Relaxed structures from a DFT study of N on C's site next to a vacancy of C in SiC (P63mc); 4H polytype, on the C site with 4 Si at 1.89 Å and the C site with 4 Si at 1.88 to 1.90 Å

They can include metastable forms, forms that only their symmetry keeps from distorting, and reference structures, such as a clean host or a free molecule. Many lattices were held, and may come from another functional. Learned potentials proposed many of the starting structures, and made any amorphous part.

A supercell with the defect (78 C, 1 N and 80 Si atoms, charge +1), relaxed in r2SCAN:
159
Lattice="-6.1558 10.6622 0 7.6948 -2.6655 -10.0772 -12.3116 -5.3311 0" pbc="T T T"
Si -4.622 -2.672 -10.076
Si -1.54 -2.668 -10.076
Si 4.59 -2.691 -10.054
Si -3.079 -0.01 -10.07
Si 0.003 0 -10.076
Si 6.142 -0.013 -10.075
Si -0.026 5.326 -10.053
Si 3.064 5.328 -10.075
Si 1.535 7.993 -10.072
Si -3.277 5.218 -10.003
C -6.15 -5.324 -8.186
C -3.074 -5.325 -8.19
C -7.7 -2.668 -8.19
C -4.61 -2.661 -8.187
C -1.523 -2.664 -8.188
C 1.6 -2.743 -8.184
C 4.656 -2.643 -8.172
C -9.228 0.004 -8.189
C -6.154 -0.007 -8.192
C -3.068 0.008 -8.187
C 0.001 0.008 -8.189
C 3.08 -0.004 -8.189
C -4.617 2.626 -8.235
C -10.75 2.681 -8.186
C -7.689 2.666 -8.197
C 1.53 2.677 -8.192
C -1.605 2.778 -8.204
C -6.178 5.34 -8.224
C 0.029 5.361 -8.174
Si -4.596 4.443 -7.785
Si -4.609 -6.209 -7.557
Si -3.068 -3.551 -7.557
Si 0.017 -3.562 -7.56
Si -6.153 -3.549 -7.56
Si -7.695 -0.891 -7.561
Si -4.612 -0.887 -7.555
Si -1.534 -0.888 -7.555
Si 1.561 -0.909 -7.553
Si -9.224 1.78 -7.558
Si -6.164 1.769 -7.568
Si -3.082 1.786 -7.56
Si -0.013 1.814 -7.56
Si 3.07 1.776 -7.559
Si -7.697 4.438 -7.564
Si 4.627 -0.873 -7.548
Si 1.551 4.45 -7.547
Si -1.529 4.606 -7.47
Si -2.941 7.066 -7.464
Si 0.037 7.136 -7.547
C -4.563 4.471 -5.782
C -7.689 -6.21 -5.655
C -9.24 -3.552 -5.668
C -6.155 -3.55 -5.663
C -3.075 -3.551 -5.659
C -10.764 -0.883 -5.657
C -7.69 -0.884 -5.667
C -4.614 -0.889 -5.658
C -1.539 -0.888 -5.66
C 1.54 -0.887 -5.663
C -12.3 1.786 -5.652
C -9.224 1.782 -5.664
C -6.146 1.788 -5.678
C -3.07 1.776 -5.669
C -0.008 1.786 -5.671
C -10.765 4.448 -5.66
C -7.684 4.446 -5.67
C -6.151 7.117 -5.665
C -1.514 4.453 -5.61
C -3.06 7.133 -5.604
Si -4.601 2.687 -5.083
Si -6.128 5.335 -5.085
Si -6.15 -5.326 -5.045
Si -7.7 -2.663 -5.05
Si -4.616 -2.667 -5.042
Si -1.54 -2.661 -5.032
Si -12.289 0.012 -5.014
Si -9.225 0.005 -5.039
Si -6.151 0.008 -5.047
Si -3.076 -0.005 -5.031
Si -0.002 0.004 -5.043
Si 3.078 0.004 -5.04
Si -13.832 2.682 -5.015
Si -10.759 2.67 -5.037
Si -7.686 2.67 -5.043
Si -1.537 2.666 -5.028
Si 1.537 2.67 -5.042
Si -9.225 5.335 -5.045
Si -3.066 5.342 -5.032
Si -4.617 8.007 -5.026
C -9.239 -5.333 -3.152
C -10.782 -2.668 -3.156
C -7.708 -2.668 -3.164
C -9.232 0.002 -3.15
C -6.157 0.003 -3.161
C -0.005 -0.001 -3.152
C -7.694 2.665 -3.15
C -4.617 2.673 -3.176
C -6.147 5.326 -3.178
C -4.633 -2.684 -3.135
C -12.308 0.001 -3.134
C -3.086 -0.02 -3.131
C -13.848 2.666 -3.136
C -10.767 2.663 -3.147
C -1.546 2.655 -3.142
C -12.314 5.324 -3.143
C -9.235 5.329 -3.142
C -3.085 5.327 -3.146
C -7.711 7.999 -3.131
C -4.627 7.999 -3.141
Si -10.78 6.201 -2.565
Si -10.779 -4.444 -2.522
Si -7.705 -4.442 -2.535
Si -12.318 -1.783 -2.516
Si -9.247 -1.776 -2.531
Si -6.177 -1.775 -2.544
Si -3.111 -1.8 -2.478
Si -13.853 0.884 -2.516
Si -10.769 0.886 -2.512
Si -7.693 0.886 -2.518
Si -4.619 0.891 -2.527
Si -1.546 0.877 -2.51
Si -12.309 3.539 -2.524
Si -9.231 3.548 -2.52
Si -15.395 3.552 -2.517
Si -6.151 3.554 -2.531
Si -3.083 3.55 -2.52
Si -7.686 6.219 -2.532
Si -4.62 6.219 -2.521
Si -6.166 8.887 -2.511
C -6.207 -1.785 -0.666
N -10.801 6.151 -0.687
C -10.775 -4.446 -0.627
C -12.326 -1.787 -0.622
C -9.263 -1.775 -0.641
C -13.857 0.882 -0.623
C -10.773 0.887 -0.619
C -7.692 0.885 -0.616
C -4.622 0.88 -0.627
C -1.557 0.86 -0.615
C -15.398 3.55 -0.624
C -12.309 3.539 -0.636
C -3.087 3.546 -0.624
C -9.246 3.568 -0.617
C -6.159 3.554 -0.63
C -13.841 6.217 -0.639
C -7.719 6.22 -0.63
C -4.631 6.218 -0.625
C -6.182 8.881 -0.616
C -9.335 8.805 -0.529
Si -10.787 -2.668 -0.003
Si -7.739 -2.657 -0.028
Si -6.148 -0.018 -0.001
Si -13.862 2.654 -0.001
Si -4.622 2.66 -0.001
Si -15.396 5.324 -0.005
Si -12.346 5.283 -0.024
Si -9.233 5.333 -0.003
Si -6.164 5.328 -0.001
Si -3.088 5.324 0
